Relaxed point defects in NaZr2Cu3O6 (C2/m)

Each is one defect in a periodic cell, named by the atoms that it adds and removes. Nearby atoms may have rearranged, and its site needn't be the most stable one. Unless it was free, the lattice is the bulk crystal's, which may come from another functional.

O in place of one Cu atom (Cu14Na5O31Zr10, charge +1, atomic moments summing to 2 μB), loosely relaxed in r2SCAN:
60
Lattice="-7.6597 0 5.782 0 9.9599 0 -6.687 4.98 -5.7626" pbc="T T T"
Na -6.677 4.997 -5.724
Zr -6.664 8.304 -5.697
O -7.792 6.833 -4.672
O -7.451 10.007 -4.701
O -7.716 13.107 -4.667
Cu -7.756 6.838 -2.855
Cu -10.447 8.106 -2.902
Cu -7.746 10.016 -2.907
Cu -4.788 11.951 -2.903
Cu -7.661 13.057 -2.852
Cu -4.699 5.155 -2.826
O -4.104 7.094 -2.55
O -4.454 7.696 -1.29
O -1.823 3.132 -1.085
O -10.787 5.03 -1.111
O -1.77 6.877 -1.06
O -10.384 8.148 -1.091
O -2.136 9.92 -1.06
O -7.92 9.998 -1.095
O -4.694 11.821 -1.1
O -7.564 3.132 -1.044
O -5.033 4.944 -1.039
O -7.513 6.835 -1.048
O -10.44 11.831 -1.04
Na -5.774 9.991 -0.087
Zr -2.861 1.667 -0.043
Zr -5.757 3.27 0.025
Na -8.656 5.006 -0.028
Na -2.868 4.983 -0.002
Zr -11.536 6.754 -0.025
Zr -8.612 8.333 -0.024
Zr -8.643 11.638 0.036
Zr -11.474 13.356 -0.025
Zr -5.789 6.563 0.102
Zr -2.799 8.31 0.12
Na -11.474 9.991 0.068
O -12.543 8.179 0.954
O -6.745 8.185 1.026
O -3.708 9.952 1.015
O -3.94 3.112 1.055
O -9.684 3.182 1.077
O -6.527 4.95 1.098
O -12.158 5.056 1.132
O -9.683 6.889 1.097
O -3.975 6.879 1.098
O -9.307 9.962 1.118
O -6.809 11.764 1.077
O -12.544 11.898 1.076
Cu -3.931 9.977 2.835
Cu -6.8 1.727 2.894
Cu -9.581 3.128 2.889
Cu -6.729 4.974 2.904
Cu -9.76 6.939 2.926
Cu -3.868 6.883 2.912
Cu -6.652 8.235 2.853
Cu -9.457 10.003 2.932
O -6.682 1.792 4.699
O -6.934 4.992 4.698
O -6.604 8.16 4.674
Zr -7.616 6.633 5.742

O in place of one Cu atom (Cu14Na5O31Zr10, charge -1), loosely relaxed in r2SCAN:
60
Lattice="-7.6597 0 5.782 0 9.9599 0 -6.687 4.98 -5.7626" pbc="T T T"
Zr -6.673 11.61 -5.701
O -7.771 6.838 -4.732
O -7.453 9.947 -4.693
O -7.815 13.1 -4.727
Cu -4.79 4.792 -2.918
Cu -10.4 5.003 -2.889
Cu -7.795 6.799 -2.918
Cu -10.44 8.098 -2.874
Cu -7.697 9.984 -2.892
Cu -4.787 11.899 -2.859
Cu -7.671 13.126 -2.907
O -4.262 7.419 -1.631
O -1.809 3.122 -1.123
O -7.538 3.165 -1.085
O -5.035 4.876 -1.112
O -10.733 5.002 -1.096
O -7.563 6.834 -1.118
O -1.694 6.801 -1.1
O -10.406 8.114 -1.056
O -7.868 9.957 -1.083
O -2.121 9.965 -1.145
O -10.449 11.807 -1.137
O -4.925 8.551 -0.974
O -4.728 11.823 -1.033
Zr -5.708 6.657 -0.178
Zr -2.886 8.279 -0.156
Zr -2.879 1.656 -0.063
Na -2.855 4.972 -0.091
Zr -8.631 11.637 -0.111
Zr -11.482 13.319 -0.056
Na -8.604 5.003 -0.005
Zr -14.301 8.294 0.026
Zr -8.595 8.299 0.024
Na -0.024 9.948 0
Na -11.483 9.961 0.041
Zr -5.751 3.344 0.085
Zr -11.511 6.693 0.062
Na -5.775 10.037 0.33
O -9.686 3.125 1.02
O -3.945 6.852 0.977
O -12.55 8.126 1.003
O -9.323 9.994 1.038
O -3.916 3.133 1.076
O -12.219 4.973 1.065
O -6.448 5.07 1.056
O -9.647 6.807 1.064
O -6.809 8.067 1.061
O -3.526 9.962 1.058
O -12.507 11.842 1.097
O -6.89 11.851 1.091
Cu -9.6 3.099 2.845
Cu -3.864 6.851 2.802
Cu -9.481 10.053 2.848
Cu -6.833 1.815 2.903
Cu -6.728 5.113 2.872
Cu -9.373 6.761 2.862
Cu -6.754 8.013 2.881
O -6.632 1.78 4.698
O -6.931 5.001 4.693
O -6.614 8.101 4.7

O in place of one Cu atom (Cu14Na5O31Zr10, charge -3), loosely relaxed in r2SCAN:
60
Lattice="-7.6597 0 5.782 0 9.9599 0 -6.687 4.98 -5.7626" pbc="T T T"
Zr -6.718 11.643 -5.659
O -7.763 6.868 -4.735
O -7.519 9.973 -4.711
O -7.754 13.158 -4.642
Cu -4.916 4.799 -2.903
Cu -7.727 6.819 -2.932
Cu -7.752 10.067 -2.91
Cu -10.44 11.686 -2.877
Cu -4.851 12.011 -2.884
Cu -10.498 5.167 -2.765
Cu -10.562 8.056 -2.785
Cu -7.481 13.17 -2.839
O -1.888 3.155 -1.096
O -7.483 6.837 -1.148
O -2.178 10.016 -1.078
O -7.871 10.083 -1.092
O -10.389 11.761 -1.064
O -7.578 3.16 -1.005
O -5.025 4.994 -1.046
O -1.771 6.948 -1.033
O -10.491 8.12 -0.962
O -4.7 11.838 -1.047
O -10.735 5.084 -0.945
O -4.694 8.225 -0.924
Zr -8.624 8.305 -0.155
Na -2.862 5.029 -0.148
Zr -11.531 13.334 -0.138
Zr -2.892 1.708 0.033
Zr -5.754 3.389 -0.001
Na -8.6 5.013 -0.024
Zr -5.693 6.735 -0.029
Zr -2.923 8.339 -0.017
Na -11.502 9.986 0.003
Na -5.752 10.016 0.026
Zr -8.628 11.649 0.119
Zr -11.5 6.66 0.617
O -12.499 4.742 0.987
O -9.367 6.845 1.007
O -6.804 8.167 1.003
O -12.617 8.328 1.014
O -6.797 1.889 1.148
O -9.739 3.177 1.058
O -3.973 3.151 1.138
O -6.49 5.031 1.083
O -3.869 6.766 1.077
O -9.309 9.945 1.085
O -12.527 11.82 1.065
O -3.58 10.019 1.17
O -11.355 6.389 2.523
Cu -6.895 8.001 2.825
Cu -9.682 3.166 2.876
Cu -6.825 5.133 2.867
Cu -9.388 6.877 2.887
Cu -9.506 9.964 2.902
Cu -6.662 1.809 2.977
O -6.65 8.039 4.636
O -6.999 5.052 4.677
O -6.617 1.772 4.792
Zr -7.583 3.327 5.716
Na -7.723 9.952 5.664

O in place of one Cu atom (Cu14Na5O31Zr10, charge -2, atomic moments summing to 1 μB), loosely relaxed in r2SCAN:
60
Lattice="-7.6597 0 5.782 0 9.9599 0 -6.687 4.98 -5.7626" pbc="T T T"
Zr -6.723 11.644 -5.646
O -7.769 6.861 -4.732
O -7.51 9.969 -4.708
O -7.771 13.151 -4.633
Cu -4.896 4.84 -2.93
Cu -7.757 6.819 -2.927
Cu -7.762 10.077 -2.913
Cu -10.455 11.694 -2.885
Cu -4.824 11.972 -2.879
Cu -10.505 5.166 -2.781
Cu -10.556 8.056 -2.787
Cu -7.58 13.135 -2.824
O -1.844 3.15 -1.104
O -5.081 4.977 -1.07
O -7.512 6.84 -1.141
O -2.196 10.011 -1.089
O -7.874 10.097 -1.097
O -10.405 11.777 -1.069
O -4.706 11.892 -1.052
O -7.56 3.165 -0.996
O -10.744 5.093 -0.957
O -1.766 6.953 -1.039
O -10.499 8.097 -0.962
O -4.694 8.207 -0.954
Na -2.869 5.02 -0.174
Zr -8.62 8.338 -0.178
Zr -5.701 6.733 -0.053
Zr -11.54 13.333 -0.145
Zr -2.885 1.718 0.006
Na -8.603 5.032 -0.004
Zr -14.262 8.294 -0.01
Zr -2.938 8.343 -0.001
Na -11.499 9.971 0.041
Na -5.75 10.021 0.005
Zr -5.762 3.389 0.084
Zr -8.638 11.665 0.108
Zr -11.481 6.648 0.54
O -12.514 4.786 0.977
O -9.396 6.905 1.032
O -6.818 8.166 0.999
O -9.753 3.191 1.05
O -3.953 3.156 1.139
O -6.485 5.052 1.112
O -3.887 6.761 1.066
O -12.593 8.258 1.071
O -9.315 9.961 1.081
O -12.528 11.844 1.079
O -6.809 1.879 1.158
O -3.59 10.029 1.151
O -11.197 6.178 2.532
Cu -6.832 8.047 2.815
Cu -9.651 3.15 2.868
Cu -6.764 5.098 2.907
Cu -9.431 6.887 2.887
Cu -9.53 10.008 2.893
Cu -6.648 1.816 2.984
O -6.657 8.033 4.624
O -6.98 5.044 4.709
O -6.582 1.787 4.797
Na -7.74 9.959 5.641

O in place of one Zr atom (Cu15Na5O31Zr9, charge -2, atomic moments summing to 2 μB), loosely relaxed in r2SCAN:
60
Lattice="-7.6597 0 5.782 0 9.9599 0 -6.687 4.98 -5.7626" pbc="T T T"
O -7.718 13.144 -4.719
O -7.693 10.283 -4.641
O -7.982 6.448 -4.549
O -6.76 9.393 -3.916
Cu -4.67 4.919 -2.916
Cu -10.395 11.642 -2.866
Cu -4.745 11.862 -2.944
Cu -7.696 13.082 -2.912
Cu -7.708 6.618 -2.824
Cu -4.394 8.051 -2.843
Cu -8.031 10.387 -2.825
O -2.107 3.079 -1.176
O -10.6 4.918 -1.097
O -4.999 4.962 -1.128
O -1.827 6.846 -1.108
O -10.313 8.103 -1.124
O -2.191 9.888 -1.086
O -7.916 9.96 -1.053
O -10.414 11.743 -1.058
O -4.757 11.715 -1.131
O -7.607 13.05 -1.099
O -7.483 6.831 -1.047
O -4.638 8.016 -1.046
Na -2.824 4.916 -0.173
Na -5.745 9.91 -0.153
Zr -5.724 3.253 -0.123
Zr -11.534 6.675 -0.08
Zr -11.459 13.321 -0.06
Zr -2.786 1.68 0.006
Na -8.58 4.941 -0.016
Na -14.332 5.122 0.01
Zr -5.71 6.592 0.036
Zr -8.61 8.245 0.04
Na -11.601 9.888 0.027
Zr -2.849 8.313 0.104
Zr -8.629 11.585 0.071
O -9.667 3.137 1.05
O -4.009 3.116 1.034
O -6.482 4.904 0.999
O -9.523 6.724 1.038
O -6.735 8.143 1.046
O -3.785 9.884 1.03
O -6.795 11.774 1.009
O -12.551 11.863 1.025
O -12.135 4.959 1.066
O -3.884 6.708 1.09
O -9.358 9.921 1.11
O -12.066 8.046 1.187
Cu -6.6 1.679 2.803
Cu -3.853 3.114 2.84
Cu -6.592 5.032 2.801
Cu -3.857 9.923 2.846
Cu -9.828 3.131 2.852
Cu -9.6 6.835 2.854
Cu -6.68 8.273 2.852
Cu -9.674 9.837 2.898
O -6.768 5.264 4.549
O -6.417 1.586 4.552
O -6.603 8.279 4.665
Zr -7.587 6.662 5.572

O in place of one Zr atom (Cu15Na5O31Zr9, charge -4), loosely relaxed in r2SCAN:
60
Lattice="-7.6597 0 5.782 0 9.9599 0 -6.687 4.98 -5.7626" pbc="T T T"
O -7.705 13.25 -4.725
O -7.535 10.325 -4.536
O -8.012 6.094 -4.394
Cu -4.674 4.891 -2.894
Cu -10.477 5.008 -2.869
Cu -10.477 8.045 -2.861
Cu -4.776 11.854 -2.899
Cu -7.623 13.21 -2.914
Cu -4.5 8.168 -2.826
Cu -7.729 10.129 -2.796
Cu -7.871 6.505 -2.663
O -2.484 3.291 -1.274
O -7.57 3.178 -1.096
O -5.018 5.009 -1.106
O -1.837 6.907 -1.052
O -10.294 8.121 -1.053
O -2.2 9.977 -1.101
O -4.79 11.714 -1.077
O -10.439 11.756 -1.079
O -10.561 4.943 -1.046
O -4.671 8.113 -1.02
O -7.849 9.91 -1.005
O -7.527 6.835 -0.944
Zr -2.795 1.76 -0.065
Zr -5.696 3.297 -0.094
Zr -8.617 11.619 -0.061
Zr -11.492 13.336 -0.072
Zr -5.691 6.642 0.019
Zr -11.534 6.704 0.014
Na -11.574 9.93 -0.018
Na -5.744 9.951 -0.026
Na -8.569 4.966 0.09
Na -2.746 4.978 0.09
Zr -2.826 8.38 0.108
Zr -8.62 8.288 0.154
O -0.89 2.278 0.509
O -9.631 3.118 0.994
O -6.429 4.948 1.038
O -6.825 11.826 0.986
O -3.99 3.105 1.096
O -12.173 4.979 1.079
O -9.545 6.747 1.108
O -3.887 6.798 1.075
O -6.727 8.15 1.094
O -3.76 9.948 1.065
O -9.366 10.004 1.092
O -12.485 11.861 1.067
O -12.133 8.139 1.188
Cu -6.552 1.721 2.764
Cu -9.941 3.215 2.767
Cu -6.557 5.142 2.832
Cu -3.841 6.746 2.881
Cu -9.577 6.883 2.922
Cu -6.654 8.176 2.905
Cu -9.702 9.91 2.876
O -6.288 1.599 4.5
O -6.787 5.295 4.574
O -6.591 8.261 4.709
Na -7.626 0.156 5.626
Zr -7.645 6.569 5.772

O in place of one Zr atom (Cu15Na5O31Zr9, charge -6), loosely relaxed in r2SCAN:
60
Lattice="-7.6597 0 5.782 0 9.9599 0 -6.687 4.98 -5.7626" pbc="T T T"
Na -6.674 5.257 -5.526
O -7.843 13.218 -4.746
O -8.143 6.707 -4.546
O -7.63 10.263 -4.533
O -5.216 6.876 -3.908
Cu -4.81 11.827 -2.975
Cu -7.699 13.095 -2.95
Cu -4.756 4.973 -2.926
Cu -4.093 8.268 -2.927
Cu -7.837 6.859 -2.809
Cu -7.902 10.046 -2.792
O -2.269 3.206 -1.258
O -10.741 4.949 -1.145
O -5.022 5.079 -1.109
O -1.91 6.827 -1.073
O -10.342 7.998 -1.142
O -4.748 8.15 -1.147
O -10.396 11.649 -1.126
O -4.846 11.741 -1.135
O -7.587 13.091 -1.137
O -7.635 6.941 -1.01
O -8.012 9.902 -0.987
O -2.063 10.019 -0.998
Na -11.708 9.832 -0.486
Na -8.646 4.962 -0.25
Zr -11.533 13.248 -0.26
Zr -5.736 3.373 -0.154
Zr -2.852 1.762 -0.074
Zr -5.851 6.736 -0.074
Zr -2.931 8.377 -0.079
Na -2.839 4.981 0.011
Zr -0.07 6.564 0.048
Na -5.863 9.968 -0.043
Zr -8.589 11.625 0.046
Zr -11.629 6.667 0.336
Zr -8.924 8.306 0.276
O -9.708 3.131 0.935
O -6.568 5.007 0.933
O -4.062 3.195 1.02
O -4.006 6.878 1.028
O -3.838 9.947 0.97
O -12.521 11.742 0.974
O -6.77 1.986 1.075
O -12.074 4.654 1.071
O -9.492 6.455 1.075
O -6.865 8.149 1.101
O -10.978 8.551 1.145
O -8.968 10.138 1.327
Cu -9.891 3.28 2.746
Cu -6.858 5.183 2.716
Cu -3.797 2.979 2.823
Cu -3.788 6.753 2.822
Cu -4 10.042 2.796
Cu -6.463 1.87 2.905
Cu -9.507 6.641 2.893
Cu -6.84 8.194 2.914
Cu -9.622 9.744 2.984
O -7.019 5.335 4.477
O -6.331 1.774 4.699
O -6.758 8.262 4.722

O in place of one Zr atom (Cu15Na5O31Zr9, charge -3, atomic moments summing to 1 μB), loosely relaxed in r2SCAN:
60
Lattice="-7.6597 0 5.782 0 9.9599 0 -6.687 4.98 -5.7626" pbc="T T T"
O -7.7 13.261 -4.723
O -7.531 10.349 -4.524
O -8.015 6.103 -4.396
Cu -4.649 4.892 -2.898
Cu -10.465 5.016 -2.871
Cu -10.479 8.03 -2.861
Cu -4.748 11.864 -2.903
Cu -7.619 13.21 -2.915
Cu -4.437 8.153 -2.83
Cu -7.745 10.168 -2.788
Cu -7.899 6.492 -2.661
O -2.484 3.282 -1.283
O -7.567 3.176 -1.099
O -5.016 5.005 -1.117
O -1.838 6.907 -1.057
O -10.282 8.114 -1.056
O -2.221 9.962 -1.102
O -4.782 11.712 -1.086
O -10.433 11.755 -1.082
O -10.551 4.956 -1.046
O -4.661 8.106 -1.034
O -7.849 9.915 -1.002
O -7.53 6.829 -0.944
Zr -5.707 3.304 -0.078
Zr -8.616 11.615 -0.059
Zr -11.487 13.331 -0.107
Zr -2.813 1.731 -0.043
Zr -5.695 6.646 0.017
Zr -11.518 6.705 0.002
Na -11.581 9.921 -0.023
Na -5.747 9.946 -0.03
Na -8.569 4.96 0.102
Na -2.734 4.965 0.099
Zr -8.606 8.295 0.149
Zr -2.832 8.359 0.123
O -0.918 2.287 0.493
O -9.649 3.114 1.01
O -6.423 4.95 1.038
O -6.824 11.832 0.997
O -3.997 3.095 1.097
O -12.146 4.973 1.078
O -9.542 6.746 1.11
O -3.892 6.788 1.075
O -6.722 8.153 1.099
O -3.766 9.95 1.062
O -9.367 10.004 1.102
O -12.478 11.874 1.069
O -12.119 8.129 1.193
Cu -6.527 1.719 2.768
Cu -10.051 3.215 2.766
Cu -6.536 5.174 2.828
Cu -3.84 6.741 2.879
Cu -9.576 6.892 2.919
Cu -6.666 8.168 2.911
Cu -9.717 9.892 2.879
O -6.289 1.603 4.502
O -6.781 5.318 4.567
O -6.607 8.27 4.715
Na -7.632 0.166 5.623
Zr -7.65 6.573 5.773

O in place of one Zr atom (Cu15Na5O31Zr9, charge -5, atomic moments summing to 1 μB), loosely relaxed in r2SCAN:
60
Lattice="-7.6597 0 5.782 0 9.9599 0 -6.687 4.98 -5.7626" pbc="T T T"
Na -6.699 5.165 -5.732
O -7.779 13.256 -4.723
O -8.048 6.626 -4.62
O -7.668 10.291 -4.548
O -4.909 6.798 -3.619
Cu -4.826 4.884 -2.965
Cu -4.833 11.855 -2.966
Cu -7.877 6.779 -2.861
Cu -4.071 8.383 -2.94
Cu -7.648 13.124 -2.923
Cu -7.915 10.091 -2.803
O -2.254 3.184 -1.262
O -10.736 4.976 -1.07
O -5.024 5.02 -1.132
O -7.651 6.93 -1.069
O -1.931 6.92 -1.061
O -10.325 7.956 -1.126
O -4.684 8.215 -1.138
O -10.418 11.651 -1.132
O -4.858 11.778 -1.122
O -7.578 13.093 -1.107
O -8.009 9.911 -1.001
O -2.221 9.955 -1.037
Na -11.726 9.803 -0.549
Na -8.637 4.956 -0.198
Zr -5.833 6.74 -0.207
Zr -11.556 13.236 -0.245
Zr -2.847 1.761 -0.067
Zr -5.746 3.365 -0.059
Na -2.842 4.983 -0.044
Zr -0.087 6.557 0.014
Na -5.849 9.977 -0.043
Zr -8.602 11.626 0.017
Zr -2.933 8.361 0.126
Zr -11.593 6.638 0.325
Zr -8.886 8.298 0.258
O -9.739 3.119 0.935
O -6.549 5.057 0.917
O -4.024 3.18 1.045
O -12.244 4.676 1.01
O -4.049 6.831 1.02
O -6.84 8.12 1.032
O -3.84 9.982 1.046
O -12.549 11.763 0.977
O -6.814 1.993 1.127
O -9.47 6.487 1.096
O -11.074 8.552 1.114
O -8.985 10.116 1.299
Cu -9.897 3.222 2.746
Cu -6.857 5.204 2.699
Cu -3.768 2.946 2.84
Cu -3.82 6.729 2.816
Cu -6.819 8.128 2.848
Cu -3.965 0.108 2.871
Cu -9.443 6.711 2.911
Cu -6.528 1.919 2.963
Cu -9.565 9.935 2.985
O -7.051 5.308 4.462
O -6.739 8.224 4.655
O -6.34 1.82 4.758

Na in place of one O atom (Cu15Na6O29Zr10, charge +1), loosely relaxed in r2SCAN:
60
Lattice="-7.6597 0 5.782 0 9.9599 0 -6.687 4.98 -5.7626" pbc="T T T"
Na -6.705 4.954 -5.579
O -7.85 6.797 -4.694
O -7.823 13.034 -4.681
O -7.414 9.945 -4.631
Cu -5.031 7.673 -3.186
Cu -7.59 6.897 -2.899
Cu -10.38 12.028 -2.918
Cu -7.663 12.991 -2.861
Cu -4.762 4.965 -2.845
Cu -10.428 7.826 -2.841
Cu -7.629 9.912 -2.829
Cu -5.003 12.05 -2.843
Na -11.504 9.92 -1.443
O -4.669 8.009 -1.223
O -10.805 4.966 -1.082
O -7.553 6.832 -1.084
O -1.832 6.755 -1.059
O -10.357 11.808 -1.095
O -4.733 11.829 -1.054
O -1.84 3.135 -1.048
O -4.997 4.93 -1.029
O -10.425 8.01 -1.009
O -7.923 9.939 -1.036
O -2.049 9.945 -1.044
O -7.527 13.024 -1.035
Na -8.618 4.947 -0.122
Zr -5.737 6.638 -0.052
Zr -2.92 8.267 -0.1
Zr -2.931 1.611 -0.029
Zr -0.042 6.621 0.022
Zr -8.595 8.264 0.039
Na -5.766 9.935 -0.04
Zr -11.488 13.225 -0.042
Zr -5.767 3.324 0.107
Zr -0.097 3.297 0.068
Na -2.9 4.958 0.085
Zr -11.453 6.549 0.15
Zr -8.59 11.604 0.087
O -3.673 9.914 1.025
O -9.707 3.101 1.095
O -3.947 3.065 1.127
O -12.19 4.863 1.126
O -6.566 4.998 1.075
O -9.619 6.75 1.102
O -3.96 6.855 1.056
O -6.78 8.1 1.066
O -12.572 11.82 1.113
O -6.813 1.839 1.185
O -9.269 9.921 1.177
Na -11.51 9.904 1.682
Cu -7.094 4.972 2.83
Cu -3.915 9.917 2.849
Cu -9.528 3.191 2.909
Cu -9.531 6.691 2.91
Cu -6.753 8.13 2.888
Cu -6.714 1.877 3.02
Cu -9.14 9.925 3.012
O -7.051 4.932 4.684
O -6.633 8.068 4.704
O -6.524 1.947 4.86

Na in place of one O atom (Cu15Na6O29Zr10, charge +3), loosely relaxed in r2SCAN:
60
Lattice="-7.6597 0 5.782 0 9.9599 0 -6.687 4.98 -5.7626" pbc="T T T"
O -7.749 6.867 -4.741
O -7.3 9.958 -4.691
O -7.754 13.057 -4.739
Cu -4.79 8.069 -2.95
Cu -4.776 11.838 -2.952
Cu -7.697 6.892 -2.933
Cu -7.501 9.947 -2.881
Cu -7.697 13.062 -2.93
Cu -6.333 5.008 -2.457
Na -3.092 4.999 -2.363
O -1.802 3.141 -1.157
O -4.939 4.981 -1.152
O -1.784 6.831 -1.166
O -10.341 11.603 -1.151
O -7.569 3.149 -1.114
O -7.553 6.813 -1.117
O -4.651 8.086 -1.138
O -10.348 8.321 -1.147
O -7.792 9.956 -1.086
O -2.142 9.964 -1.109
O -4.644 11.826 -1.141
O -10.859 4.982 -0.956
Zr -11.381 6.879 -0.29
Zr -11.377 13.044 -0.301
Zr -5.705 3.322 -0.06
Na -5.664 9.959 -0.061
Zr -2.877 1.641 -0.028
Zr -5.701 6.635 -0.035
Zr -8.509 8.333 0.017
Zr -2.872 8.315 -0.05
Zr -8.507 11.578 0.019
Na -8.63 4.976 0.094
Na -11.46 9.958 0.22
Na -2.807 4.967 0.464
O -9.735 3.059 1.007
O -3.938 3.112 1.032
O -6.443 4.976 1.028
O -3.918 6.837 1.025
O -9.729 6.888 1.003
O -12.513 8 1.015
O -6.733 8.128 1.033
O -6.73 11.793 1.026
O -12.501 11.916 1.013
O -9.283 9.956 1.082
O -3.57 9.954 1.108
Cu -6.692 1.81 2.841
Cu -9.392 2.787 2.805
Cu -3.839 3.209 2.826
Cu -6.631 4.983 2.847
Cu -3.83 6.754 2.822
Cu -9.362 7.181 2.795
Cu -6.686 8.149 2.847
Cu -9.516 9.963 2.881
Cu -3.917 9.953 2.93
O -6.605 1.798 4.656
O -6.865 4.984 4.66
O -6.606 8.159 4.663
Na -7.71 9.961 5.605
Zr -7.652 3.327 5.693
Zr -7.651 6.635 5.711

Na in place of one O atom (Cu15Na6O29Zr10, charge -1), loosely relaxed in r2SCAN:
60
Lattice="-7.6597 0 5.782 0 9.9599 0 -6.687 4.98 -5.7626" pbc="T T T"
Zr -6.701 11.591 -5.66
Na -6.693 4.986 -5.617
O -7.757 6.874 -4.763
O -7.55 9.909 -4.752
O -7.807 13.076 -4.614
Cu -4.611 7.682 -3.101
Cu -7.607 6.918 -2.944
Cu -7.765 9.884 -2.936
Cu -10.258 12.111 -2.913
Cu -4.779 5.01 -2.836
Cu -4.915 11.964 -2.766
Cu -7.714 13.083 -2.789
Cu -10.503 14.874 -2.821
Cu -10.313 7.689 -2.746
Na -11.519 9.93 -2.027
O -7.52 6.824 -1.111
O -1.775 6.815 -1.051
O -4.659 8.058 -1.131
O -7.959 9.934 -1.113
O -10.401 11.741 -1.112
O -7.579 3.135 -0.955
O -2.155 3.187 -0.98
O -5.044 4.93 -1.02
O -10.708 4.957 -0.996
O -2.101 9.993 -1.023
O -4.746 11.831 -0.967
O -10.496 8.079 -0.938
O -13.196 6.857 -0.814
Zr -2.886 8.3 -0.072
Na -5.753 9.924 -0.073
Zr -11.486 13.216 -0.057
Na -8.592 4.946 0.022
Zr -5.721 6.639 -0.005
Zr -8.6 8.258 -0.015
Zr -2.927 1.651 0.099
Na -2.957 4.988 0.074
Zr -8.609 11.573 0.105
Zr -5.791 3.308 0.18
Zr -11.477 6.567 0.256
Na -11.601 9.887 0.98
O -9.805 2.951 1.107
O -12.211 4.842 1.129
O -9.535 6.732 1.076
O -3.913 6.849 1.073
O -6.797 8.116 1.066
O -3.656 9.883 1.117
O -6.787 11.666 1.106
O -6.384 5.05 1.205
O -9.286 9.88 1.157
O -12.594 11.917 1.2
O -4.008 3.054 1.258
Cu -7.333 4.488 2.815
Cu -9.228 3.137 2.927
Cu -9.588 6.735 2.908
Cu -6.755 8.148 2.892
Cu -6.955 2.068 3.01
Cu -9.38 9.958 2.982
O -6.646 8.064 4.707
O -6.671 5.032 4.974
Zr -7.837 3.381 5.408

Na in place of one O atom (Cu15Na6O29Zr10, charge -3), loosely relaxed in r2SCAN:
60
Lattice="-7.6597 0 5.782 0 9.9599 0 -6.687 4.98 -5.7626" pbc="T T T"
O -7.797 6.678 -4.817
O -7.514 9.998 -4.694
O -7.788 13.098 -4.697
Cu -5.034 7.594 -3.356
Cu -7.449 6.962 -3.009
Na -3.882 9.95 -2.968
Cu -5.148 12.362 -2.973
Cu -4.699 5.079 -2.922
Cu -10.38 11.797 -2.858
Cu -7.69 13.03 -2.86
Cu -7.632 9.938 -2.841
O -7.49 6.871 -1.163
O -2.309 9.928 -1.206
O -4.66 11.79 -1.239
O -4.989 5.05 -1.076
O -1.829 6.85 -1.135
O -1.962 3.259 -0.964
O -10.733 4.945 -1.037
O -10.446 7.982 -1.049
O -4.752 8.165 -1.035
O -7.869 10.011 -1.007
O -10.326 11.72 -1.039
O -7.651 13.051 -1.028
O -13.034 7.051 -0.798
Na -11.477 9.893 -0.389
Zr -5.777 3.315 -0.158
Na -8.588 4.944 -0.067
Zr -2.925 8.286 -0.094
Zr -11.448 13.185 -0.095
Zr -2.93 1.648 -0.036
Zr -0.082 3.289 -0.016
Zr -0.075 6.622 -0.026
Zr -5.759 6.681 -0.005
Zr -8.658 8.284 -0.027
Na -5.76 9.95 0.008
Na -2.937 5.001 0.061
Zr -11.384 6.511 0.343
Zr -8.57 11.55 0.384
O -6.589 1.841 1.001
O -12.331 4.748 1.015
O -6.493 4.938 1.046
O -9.431 6.735 1.038
O -12.558 11.735 1.035
O -4.015 3.072 1.06
O -9.732 3.188 1.084
O -3.934 6.825 1.093
O -6.822 8.158 1.06
O -9.563 9.827 1.061
O -3.629 9.949 1.087
Cu -6.805 4.755 2.848
Cu -9.211 2.929 2.936
Cu -3.97 2.994 2.894
Cu -10.465 6.725 2.915
Cu -6.75 8.313 2.865
Cu -3.874 9.937 2.902
Cu -6.967 1.915 3.027
Cu -8.837 10.452 2.979
O -6.983 4.951 4.676
O -6.647 8.058 4.659
Na -7.657 9.934 5.696

Na in place of one O atom (Cu15Na6O29Zr10, charge +2, atomic moments summing to 0.5 μB), loosely relaxed in r2SCAN:
60
Lattice="-7.6597 0 5.782 0 9.9599 0 -6.687 4.98 -5.7626" pbc="T T T"
O -7.76 6.853 -4.748
O -7.341 9.959 -4.703
O -7.759 13.076 -4.748
Cu -5.576 5.035 -3.006
Cu -7.52 6.728 -2.941
Cu -4.871 7.95 -2.948
Cu -7.501 9.955 -2.888
Cu -4.859 11.921 -2.944
Cu -7.503 13.218 -2.943
Na -2.911 4.978 -2.217
O -4.914 4.977 -1.16
O -1.829 3.136 -1.147
O -7.563 3.162 -1.113
O -7.567 6.806 -1.111
O -1.822 6.824 -1.145
O -4.65 8.085 -1.146
O -10.405 8.235 -1.103
O -7.824 9.954 -1.102
O -2.17 9.959 -1.11
O -10.403 11.693 -1.113
O -4.65 11.832 -1.141
O -10.864 4.982 -0.962
Zr -11.429 6.812 -0.158
Zr -11.425 13.112 -0.161
Zr -5.723 3.339 -0.101
Zr -5.726 6.62 -0.112
Na -5.697 9.958 -0.061
Zr -2.891 1.642 -0.01
Na -8.627 4.98 0.038
Zr -8.528 8.317 0.006
Zr -2.89 8.313 -0.013
Zr -8.528 11.601 -0.019
Na -11.472 9.962 0.131
Na -2.883 4.977 0.641
O -9.699 3.066 1.035
O -6.44 4.982 1.013
O -9.698 6.882 1.037
O -12.546 8.078 1.017
O -6.749 8.113 1.021
O -12.54 11.845 1.021
O -6.755 11.804 1.016
O -3.982 3.075 1.064
O -3.98 6.878 1.055
O -9.293 9.965 1.067
O -3.607 9.958 1.111
Cu -6.701 1.822 2.837
Cu -9.352 2.743 2.82
Cu -6.65 4.985 2.826
Cu -9.347 7.21 2.821
Cu -6.693 8.134 2.841
Cu -3.932 3.116 2.869
Cu -3.942 6.844 2.859
Cu -9.512 9.964 2.877
Cu -3.954 9.957 2.932
O -6.926 4.983 4.631
O -6.605 1.811 4.658
O -6.605 8.142 4.662
Na -7.714 9.961 5.627
Zr -7.674 3.323 5.7
Zr -7.674 6.639 5.711
